Relaxed point defects in RbAu4Bi4 (P42/nmc)

Each is one defect in a periodic cell, named by the atoms that it adds and removes. Nearby atoms may have rearranged, and its site needn't be the most stable one. Unless it was free, the lattice is the bulk crystal's, which may come from another functional.

One Bi vacancy (Au24Bi23Rb6), relaxed in r2SCAN+rVV10:
53
Lattice="7.2024 7.2024 0 -14.4048 -7.2024 -9.683 21.6072 21.6072 29.049" pbc="T T T"
Bi -3.559 1.895 -5.893
Au -8.842 -3.17 -5.711
Au -5.386 0.458 -4.009
Bi -7.185 -1.701 -3.729
Rb -1.767 1.798 -2.417
Bi 1.786 3.695 -1.054
Au -0.534 5.29 -0.987
Au 4.085 5.306 -0.905
Au 0.428 1.851 0.9
Au -4.111 1.726 1.022
Bi -1.85 3.612 1.027
Bi 5.371 7.18 1.017
Rb 1.774 5.547 2.309
Bi 7.221 9.035 3.752
Au -1.855 4.006 3.855
Au 5.43 6.778 3.879
Bi 3.543 8.95 3.859
Au 8.98 10.41 5.693
Bi 3.611 5.437 5.84
Au 1.715 7.636 5.831
Bi -0.085 5.38 5.903
Rb 5.422 8.973 7.294
Bi 9.062 10.483 8.574
Bi 1.703 7.173 8.65
Au 11.098 12.527 8.721
Au 6.853 12.307 8.787
Au 3.239 8.855 10.532
Au 7.587 9.174 10.683
Bi 12.721 14.344 10.678
Bi 5.262 10.878 10.816
Rb 9.016 12.535 12.056
Au 12.66 13.963 13.515
Bi 10.708 16.124 13.452
Bi 14.387 16.251 13.526
Au 5.251 11.19 13.711
Bi 10.853 12.61 15.538
Bi 7.193 12.657 15.524
Au 9.047 14.887 15.543
Au 16.202 17.593 15.521
Rb 12.575 16.259 16.957
Bi 9.112 14.477 18.352
Bi 16.208 17.988 18.353
Au 18.491 19.768 18.377
Au 14.044 19.925 18.372
Au 14.875 16.196 20.341
Au 10.403 16.338 20.333
Bi 19.811 21.589 20.348
Bi 12.702 18.089 20.487
Rb 16.199 19.84 21.822
Au 19.727 21.143 23.182
Bi 21.676 23.313 23.185
Au 23.454 24.859 25.136
Bi 18.023 19.928 25.363
